Relaxed structures from a DFT study of SiHF2 adsorbed on W(110)

They can include metastable forms and reference structures, such as a clean host or a free molecule. Learned potentials proposed many of the starting structures, and made any amorphous part.

A slab (F2HSiW64), relaxed in rev-vdW-DF2 with the first 32 atoms held:
68
Lattice="10.9878 0 0 -3.6626 10.3594 0 0 0 22.5" pbc="T T F"
W 0 0 6
W 2.747 0 6
W 5.494 0 6
W 8.241 0 6
W -0.916 2.59 6
W 1.831 2.59 6
W 4.578 2.59 6
W 7.325 2.59 6
W -1.831 5.18 6
W 0.916 5.18 6
W 3.663 5.18 6
W 6.41 5.18 6
W -2.747 7.769 6
W 0 7.769 6
W 2.747 7.769 6
W 5.494 7.769 6
W 0.916 1.295 8.243
W 3.663 1.295 8.243
W 6.41 1.295 8.243
W 9.156 1.295 8.243
W 0 3.885 8.243
W 2.747 3.885 8.243
W 5.494 3.885 8.243
W 8.241 3.885 8.243
W -0.916 6.475 8.243
W 1.831 6.475 8.243
W 4.578 6.475 8.243
W 7.325 6.475 8.243
W -1.831 9.064 8.243
W 0.916 9.064 8.243
W 3.663 9.064 8.243
W 6.41 9.064 8.243
W 2.741 0.002 10.491
W 8.235 0.006 10.493
W 10.983 0.004 10.492
W -0.916 2.593 10.495
W 1.831 2.591 10.487
W 4.587 2.587 10.501
W 7.323 2.596 10.48
W -1.816 5.197 10.46
W 0.92 5.178 10.486
W 3.671 5.175 10.492
W 6.414 5.178 10.504
W 0.004 7.774 10.493
W 2.75 7.764 10.487
W 5.494 7.771 10.487
W 8.236 7.771 10.492
W 1.824 10.343 10.467
W 3.641 1.292 12.647
W -0.928 6.455 12.643
W 0.911 9.059 12.638
W 0.912 1.29 12.664
W 6.409 1.267 12.695
W 9.177 1.295 12.679
W 0.006 3.871 12.664
W 2.737 3.884 12.656
W 5.45 3.93 12.706
W 8.265 3.905 12.677
W 1.83 6.468 12.654
W 4.572 6.495 12.657
W 7.321 6.482 12.666
W -1.837 9.059 12.66
W 3.673 9.052 12.655
W 6.409 9.075 12.663
H 6.292 1.342 14.526
Si 7.16 2.803 14.63
F 5.779 3.661 15.113
F 7.804 2.468 16.065

A slab (F2HSiW64), relaxed in rev-vdW-DF2 with the first 32 atoms held:
68
Lattice="10.9878 0 0 -3.6626 10.3594 0 0 0 22.5" pbc="T T F"
W 0 0 6
W 2.747 0 6
W 5.494 0 6
W 8.241 0 6
W -0.916 2.59 6
W 1.831 2.59 6
W 4.578 2.59 6
W 7.325 2.59 6
W -1.831 5.18 6
W 0.916 5.18 6
W 3.663 5.18 6
W 6.41 5.18 6
W -2.747 7.769 6
W 0 7.769 6
W 2.747 7.769 6
W 5.494 7.769 6
W 0.916 1.295 8.243
W 3.663 1.295 8.243
W 6.41 1.295 8.243
W 9.156 1.295 8.243
W 0 3.885 8.243
W 2.747 3.885 8.243
W 5.494 3.885 8.243
W 8.241 3.885 8.243
W -0.916 6.475 8.243
W 1.831 6.475 8.243
W 4.578 6.475 8.243
W 7.325 6.475 8.243
W -1.831 9.064 8.243
W 0.916 9.064 8.243
W 3.663 9.064 8.243
W 6.41 9.064 8.243
W 2.742 0.002 10.491
W 5.49 -0.001 10.492
W 10.982 0.006 10.492
W 1.826 2.595 10.494
W 4.573 2.593 10.486
W 7.323 2.582 10.486
W 10.056 2.589 10.494
W -1.815 5.185 10.487
W 0.937 5.196 10.459
W 3.668 5.178 10.486
W 6.419 5.173 10.496
W -2.748 7.771 10.487
W -0.004 7.773 10.493
W 2.752 7.776 10.493
W 5.496 7.766 10.487
W 4.577 10.351 10.486
W 6.391 1.287 12.636
W 1.823 6.46 12.64
W 0.932 1.3 12.665
W 3.657 1.292 12.659
W 9.152 1.267 12.682
W 0.025 3.881 12.681
W 2.754 3.877 12.666
W 5.473 3.885 12.666
W 8.187 3.91 12.723
W -0.92 6.483 12.654
W 4.576 6.469 12.656
W 7.317 6.489 12.662
W 6.412 9.047 12.65
W -1.835 9.071 12.661
W 0.912 9.059 12.663
W 3.656 9.055 12.653
H 8.114 3.783 14.562
Si 9.742 3.293 14.716
F 9.363 1.668 15.029
F -1.09 3.825 16.224

A slab (F2HSiW64), relaxed in rev-vdW-DF2 with the first 32 atoms held:
68
Lattice="10.9878 0 0 -3.6626 10.3594 0 0 0 22.5" pbc="T T F"
W 0 0 6
W 2.747 0 6
W 5.494 0 6
W 8.241 0 6
W -0.916 2.59 6
W 1.831 2.59 6
W 4.578 2.59 6
W 7.325 2.59 6
W -1.831 5.18 6
W 0.916 5.18 6
W 3.663 5.18 6
W 6.41 5.18 6
W -2.747 7.769 6
W 0 7.769 6
W 2.747 7.769 6
W 5.494 7.769 6
W 0.916 1.295 8.243
W 3.663 1.295 8.243
W 6.41 1.295 8.243
W 9.156 1.295 8.243
W 0 3.885 8.243
W 2.747 3.885 8.243
W 5.494 3.885 8.243
W 8.241 3.885 8.243
W -0.916 6.475 8.243
W 1.831 6.475 8.243
W 4.578 6.475 8.243
W 7.325 6.475 8.243
W -1.831 9.064 8.243
W 0.916 9.064 8.243
W 3.663 9.064 8.243
W 6.41 9.064 8.243
W 2.742 0.004 10.491
W 5.488 0.002 10.49
W 10.981 0.007 10.496
W -0.913 2.594 10.475
W 1.83 2.594 10.498
W 4.58 2.591 10.488
W 7.333 2.586 10.496
W -1.828 5.18 10.499
W 0.927 5.196 10.463
W 3.666 5.177 10.49
W 6.415 5.177 10.491
W -2.747 7.771 10.488
W -0.004 7.772 10.49
W 2.75 7.775 10.493
W 5.498 7.764 10.49
W 4.569 10.346 10.468
W 1.815 6.452 12.644
W 3.659 9.059 12.637
W 0.943 1.295 12.676
W 3.668 1.292 12.661
W 6.392 1.299 12.653
W 9.146 1.28 12.704
W 0.013 3.903 12.685
W 2.752 3.874 12.666
W 5.5 3.887 12.66
W 8.231 3.911 12.676
W -0.928 6.477 12.666
W 4.576 6.468 12.656
W 7.321 6.48 12.661
W 6.419 9.05 12.653
W -1.832 9.071 12.66
W 0.91 9.06 12.656
H 9.119 1.245 14.531
Si -0.891 2.635 14.691
F 0.154 1.95 15.731
F 9.09 3.389 15.721

A slab (F2HSiW64), relaxed in rev-vdW-DF2 with the first 32 atoms held:
68
Lattice="10.9878 0 0 -3.6626 10.3594 0 0 0 22.5" pbc="T T F"
W 0 0 6
W 2.747 0 6
W 5.494 0 6
W 8.241 0 6
W -0.916 2.59 6
W 1.831 2.59 6
W 4.578 2.59 6
W 7.325 2.59 6
W -1.831 5.18 6
W 0.916 5.18 6
W 3.663 5.18 6
W 6.41 5.18 6
W -2.747 7.769 6
W 0 7.769 6
W 2.747 7.769 6
W 5.494 7.769 6
W 0.916 1.295 8.243
W 3.663 1.295 8.243
W 6.41 1.295 8.243
W 9.156 1.295 8.243
W 0 3.885 8.243
W 2.747 3.885 8.243
W 5.494 3.885 8.243
W 8.241 3.885 8.243
W -0.916 6.475 8.243
W 1.831 6.475 8.243
W 4.578 6.475 8.243
W 7.325 6.475 8.243
W -1.831 9.064 8.243
W 0.916 9.064 8.243
W 3.663 9.064 8.243
W 6.41 9.064 8.243
W 2.743 0 10.483
W 8.227 0 10.495
W 10.981 0.007 10.494
W -0.905 2.599 10.473
W 1.837 2.588 10.49
W 4.583 2.585 10.492
W 7.34 2.597 10.483
W -1.833 5.185 10.491
W 0.917 5.182 10.495
W 3.664 5.178 10.492
W 6.409 5.18 10.483
W -0.004 7.767 10.492
W 2.749 7.767 10.492
W 5.491 7.771 10.492
W 8.238 7.771 10.487
W 1.821 10.35 10.48
W 0.004 3.887 12.647
W 8.232 3.893 12.643
W 6.431 9.044 12.642
W 0.906 9.072 12.642
W 0.931 1.293 12.657
W 3.658 1.297 12.666
W 6.383 1.304 12.692
W 9.178 1.286 12.721
W 2.747 3.885 12.66
W 5.494 3.883 12.661
W -0.917 6.474 12.658
W 1.83 6.466 12.66
W 4.577 6.461 12.652
W 7.322 6.473 12.658
W 3.662 9.044 12.683
W -1.83 9.066 12.656
H 9.303 0.985 14.559
Si 7.643 0.736 14.759
F 4.032 9.49 15.201
F 7.512 1.445 16.193
